Relaxed structures: C2/m CoGe(001) on Fd-3m C(110)

2 cells of CoGe(001) on 5 of C(110), with [110] along [1-11]; the film is strained by +4.2% and +0.4% in the plane and −1.2% along its normal. The learned potential PET-MAD placed the film on the substrate, for up to three pairs of terminations. DFT then relaxed up to 6 Å on each side of the interface, with the rest of the substrate held and the rest of the film rigid, and the same atoms of each slab alone.

The strained slab of C2/m CoGe(001) alone (24 Co and 24 Ge atoms), relaxed in r2SCAN+rVV10:
48
Lattice="-5.0329 3.5588 0 -2.5165 -7.1176 0 0 0 26.88" pbc="T T F"
Co -5.329 -3.944 6.883
Co -4.059 0.636 7.159
Ge -5.025 2.941 7.361
Ge -4.315 -1.913 7.521
Ge -1.321 -2.927 7.664
Ge -1.863 1.318 7.804
Co -2.29 -0.873 8.362
Co -3.32 -3.867 8.477
Co -5.797 -3.618 9.034
Co -4.57 -0.147 9.153
Co -3.177 -6.402 9.899
Ge -6.206 -1.551 10.036
Co -1.759 -2.817 10.057
Ge -4.829 2.064 10.146
Ge -2.7 -0.613 10.645
Ge -4.001 -4.127 10.659
Co -6.203 -3.461 11.461
Co -4.903 0.036 11.475
Ge -3.374 -6.335 12.348
Ge -2.116 -2.776 12.348
Ge -5 -1.88 12.823
Ge -3.742 1.679 12.823
Co -4.244 -4.079 13.034
Co -2.985 -0.52 13.034
Co -6.575 -3.351 13.86
Co -5.316 0.208 13.86
Co -2.617 -2.62 14.684
Co -1.359 0.939 14.684
Ge -1.859 -4.824 14.896
Ge -0.601 -1.265 14.896
Ge -4.753 -3.918 15.321
Ge -3.495 -0.359 15.321
Co -7.008 -3.207 16.272
Co -5.75 0.352 16.272
Ge -2.926 -2.529 17.03
Ge -1.668 1.03 17.03
Ge -5.767 -1.621 17.645
Ge -4.509 1.938 17.645
Co -5.031 -3.832 17.657
Co -3.772 -0.273 17.657
Co -7.358 -3.096 18.758
Co -6.1 0.462 18.758
Co -3.563 -2.305 19.245
Co -2.305 1.254 19.245
Ge -2.886 -4.505 19.42
Ge -1.628 -0.946 19.42
Ge -5.434 -3.649 19.988
Ge -4.175 -0.09 19.988

The interface (110 C, 24 Co, 24 Ge and 10 H atoms), relaxed in r2SCAN+rVV10:
168
Lattice="-5.0329 3.5588 0 -2.5165 -7.1176 0 0 0 43.2" pbc="T T F"
H -2.518 -5.921 7.538
H -6.292 -3.867 7.539
H -3.775 -3.867 7.539
H -5.034 -2.362 7.538
H -2.518 -2.362 7.538
H -6.292 -0.309 7.539
H -3.775 -0.309 7.539
H -1.259 -0.309 7.539
H -5.034 1.197 7.538
H -2.518 1.197 7.538
C -5.033 -5.32 8.45
C -2.517 -5.32 8.45
C -3.775 -4.467 8.45
C -5.033 -1.761 8.45
C -2.517 -1.761 8.45
C -6.291 -0.909 8.45
C -3.775 -0.909 8.45
C -1.258 -0.909 8.45
C -5.033 1.797 8.45
C -3.775 2.65 8.45
C -2.517 -6.232 9.678
C -6.292 -3.556 9.678
C -3.775 -3.556 9.678
C -1.259 -3.556 9.678
C -5.033 -2.673 9.678
C -2.517 -2.673 9.678
C -3.775 0.003 9.678
C -1.259 0.003 9.678
C -5.033 0.886 9.678
C -2.517 0.886 9.678
C -2.516 -5.339 10.934
C -3.775 -4.449 10.934
C -5.033 -1.78 10.934
C -2.516 -1.78 10.934
C -6.292 -0.89 10.934
C -3.775 -0.89 10.934
C -1.259 -0.89 10.934
C -5.033 1.778 10.934
C -2.516 1.778 10.934
C -3.775 2.669 10.934
C -2.517 -6.228 12.188
C -6.291 -3.559 12.188
C -3.775 -3.559 12.188
C -1.258 -3.559 12.188
C -5.033 -2.669 12.188
C -2.517 -2.669 12.188
C -3.775 0 12.188
C -1.258 0 12.188
C -5.033 0.89 12.188
C -2.517 0.89 12.188
C -2.517 -5.338 13.447
C -3.775 -4.448 13.447
C -5.033 -1.779 13.447
C -2.517 -1.779 13.447
C -6.291 -0.89 13.447
C -3.775 -0.89 13.447
C -1.258 -0.89 13.447
C -5.033 1.779 13.447
C -2.517 1.779 13.447
C -3.775 2.669 13.447
C -2.517 -6.228 14.705
C -6.291 -3.559 14.705
C -3.775 -3.559 14.705
C -1.258 -3.559 14.705
C -5.033 -2.669 14.705
C -2.517 -2.669 14.705
C -3.775 0 14.705
C -1.258 0 14.705
C -5.033 0.89 14.705
C -2.517 0.89 14.705
C -2.517 -5.338 15.963
C -3.775 -4.448 15.963
C -5.033 -1.779 15.963
C -2.517 -1.779 15.963
C -6.291 -0.89 15.963
C -3.775 -0.89 15.963
C -1.258 -0.89 15.963
C -5.033 1.779 15.963
C -2.517 1.779 15.963
C -3.775 2.669 15.963
C -2.517 -6.228 17.221
C -6.291 -3.559 17.221
C -3.775 -3.559 17.221
C -1.258 -3.559 17.221
C -5.033 -2.669 17.221
C -2.517 -2.669 17.221
C -3.775 0 17.221
C -1.258 0 17.221
C -5.033 0.89 17.221
C -2.517 0.89 17.221
C -2.517 -5.341 18.476
C -3.77 -4.453 18.479
C -5.037 -1.777 18.47
C -2.522 -1.769 18.492
C -6.295 -0.882 18.478
C -3.782 -0.886 18.477
C -1.264 -0.894 18.489
C -5.036 1.784 18.478
C -2.514 1.766 18.487
C -3.772 2.653 18.465
C -2.503 -6.29 19.733
C -6.279 -3.587 19.707
C -3.767 -3.517 19.747
C -1.264 -3.506 19.749
C -5.043 -2.687 19.706
C -5.031 0.902 19.733
C -2.527 -2.643 19.766
C -3.795 0.004 19.75
C -1.253 -0.011 19.784
C -2.513 0.869 19.766
C -2.497 -5.276 20.815
C -3.711 -4.508 20.867
C -5.085 -1.807 20.921
C -6.306 -0.931 20.897
C -4.99 -5.298 20.97
C -6.244 -4.438 20.974
C -2.552 -1.724 21.044
C -3.851 -0.932 20.973
C -1.253 -0.932 21.03
C -5.004 1.812 21.02
Ge -5.86 -3.056 22.422
Ge -4.752 0.315 22.434
Co -2.426 -4.691 22.607
Ge -1.953 1.248 22.811
Ge -2.612 -2.404 22.989
Co -0.861 -0.75 23.003
Co -4.35 -3.788 23.985
Co -3.159 -0.28 24.028
Co -5.663 0.536 24.595
Co -6.782 -2.964 24.691
Ge -3.558 1.901 24.948
Ge -4.772 -1.687 25.001
Ge -2.611 -4.359 25.453
Ge -1.35 -0.748 25.475
Co -4.904 -3.635 26.307
Co -3.712 -0.028 26.312
Ge -5.886 0.643 27.149
Ge -7.11 -2.922 27.151
Ge -3.73 -2.015 27.633
Ge -2.472 1.544 27.633
Co -2.973 -4.215 27.844
Co -1.715 -0.656 27.844
Co -5.304 -3.487 28.67
Co -4.046 0.072 28.67
Co -2.605 -6.314 29.494
Co -1.346 -2.755 29.494
Ge -5.622 -1.4 29.707
Ge -4.364 2.158 29.707
Ge -3.473 -4.06 30.179
Ge -2.215 -0.501 30.179
Co -5.715 -3.352 31.044
Co -4.456 0.207 31.044
Ge -2.895 -6.225 31.9
Ge -1.637 -2.666 31.9
Ge -4.551 -1.744 32.417
Ge -3.292 1.815 32.417
Co -3.784 -3.961 32.535
Co -2.526 -0.403 32.535
Co -6.119 -3.22 33.448
Co -4.86 0.339 33.448
Co -3.408 -6.047 34.165
Co -2.149 -2.488 34.165
Ge -6.489 -1.124 34.738
Ge -5.231 2.435 34.738
Ge -4.136 -3.822 34.871
Ge -2.878 -0.264 34.871
Co -6.208 -3.202 35.694
Co -4.95 0.357 35.694

The strained slab of C2/m CoGe(001) alone (24 Co and 24 Ge atoms), relaxed in r2SCAN+rVV10:
48
Lattice="-5.0329 3.5588 0 -2.5165 -7.1176 0 0 0 26.88" pbc="T T F"
Ge -6.404 -3.217 6.855
Ge -5.147 0.34 6.855
Ge -3.875 -5.926 7.424
Ge -2.616 -2.365 7.424
Co -1.945 -4.569 7.661
Co -0.683 -1.011 7.663
Co -4.44 -3.767 8.074
Co -3.182 -0.209 8.074
Co -6.764 -3.034 9.2
Ge -4.75 -1.692 9.219
Co -5.508 0.523 9.2
Ge -3.494 1.868 9.217
Ge -2.577 -4.336 9.849
Ge -1.32 -0.777 9.849
Co -4.774 -3.662 10.566
Co -3.516 -0.102 10.566
Ge -7.018 -2.959 11.538
Ge -5.759 0.6 11.538
Ge -3.628 -2.048 11.955
Ge -2.369 1.51 11.955
Co -2.871 -4.248 12.167
Co -1.613 -0.689 12.167
Co -5.202 -3.52 12.993
Co -3.944 0.039 12.993
Co -2.502 -6.347 13.817
Co -1.244 -2.788 13.817
Ge -5.52 -1.434 14.029
Ge -4.261 2.125 14.029
Ge -3.371 -4.093 14.501
Ge -2.113 -0.534 14.501
Co -5.612 -3.386 15.366
Co -4.354 0.173 15.366
Ge -2.792 -6.258 16.223
Ge -1.534 -2.699 16.223
Ge -4.449 -1.777 16.739
Ge -3.19 1.781 16.739
Co -3.682 -3.995 16.857
Co -2.424 -0.436 16.857
Co -6.016 -3.253 17.77
Co -4.758 0.306 17.77
Co -3.305 -6.08 18.488
Co -2.047 -2.522 18.488
Ge -6.387 -1.157 19.06
Ge -5.128 2.402 19.06
Ge -4.034 -3.856 19.194
Ge -2.775 -0.297 19.194
Co -6.106 -3.235 20.016
Co -4.848 0.324 20.016

The strained slab of C2/m CoGe(001) alone (24 Co and 24 Ge atoms), relaxed in r2SCAN+rVV10:
48
Lattice="-5.0329 3.5588 0 -2.5165 -7.1176 0 0 0 26.88" pbc="T T F"
Co -2.374 -4.845 6.948
Co -1.116 -1.286 6.948
Ge -6.711 -3.501 7.049
Ge -5.452 0.058 7.049
Ge -3.158 -2.596 7.383
Ge -1.9 0.963 7.383
Co -5.319 -1.963 8.073
Co -4.061 1.596 8.073
Ge -2.707 -4.769 9.18
Ge -1.449 -1.211 9.18
Ge -5.504 -3.884 9.523
Ge -4.246 -0.326 9.523
Co -3.522 -2.531 9.81
Co -2.264 1.027 9.81
Co -5.845 -1.791 10.509
Co -4.587 1.768 10.509
Co -3.104 -4.616 11.457
Co -1.845 -1.057 11.457
Ge -7.353 -3.282 11.599
Ge -6.095 0.276 11.599
Ge -3.972 -2.366 12.088
Ge -2.713 1.193 12.088
Co -6.2 -1.672 12.947
Co -4.942 1.887 12.947
Ge -3.394 -4.528 13.806
Ge -2.136 -0.969 13.806
Ge -6.279 -3.631 14.281
Ge -5.02 -0.073 14.281
Co -4.263 -2.272 14.492
Co -3.005 1.287 14.492
Co -6.587 -1.546 15.327
Co -5.329 2.013 15.327
Co -3.877 -4.367 16.131
Co -2.618 -0.808 16.131
Ge -3.113 -6.582 16.4
Ge -1.855 -3.023 16.4
Ge -4.75 -2.127 16.788
Ge -3.492 1.432 16.788
Co -1.978 -4.965 17.722
Co -0.72 -1.406 17.722
Ge -4.293 -4.276 18.547
Ge -3.035 -0.718 18.547
Co -5.051 -2.027 19.053
Co -3.792 1.531 19.053
Ge -7.109 -3.338 19.251
Ge -5.85 0.221 19.251
Co -2.519 -4.747 19.946
Co -1.261 -1.189 19.946
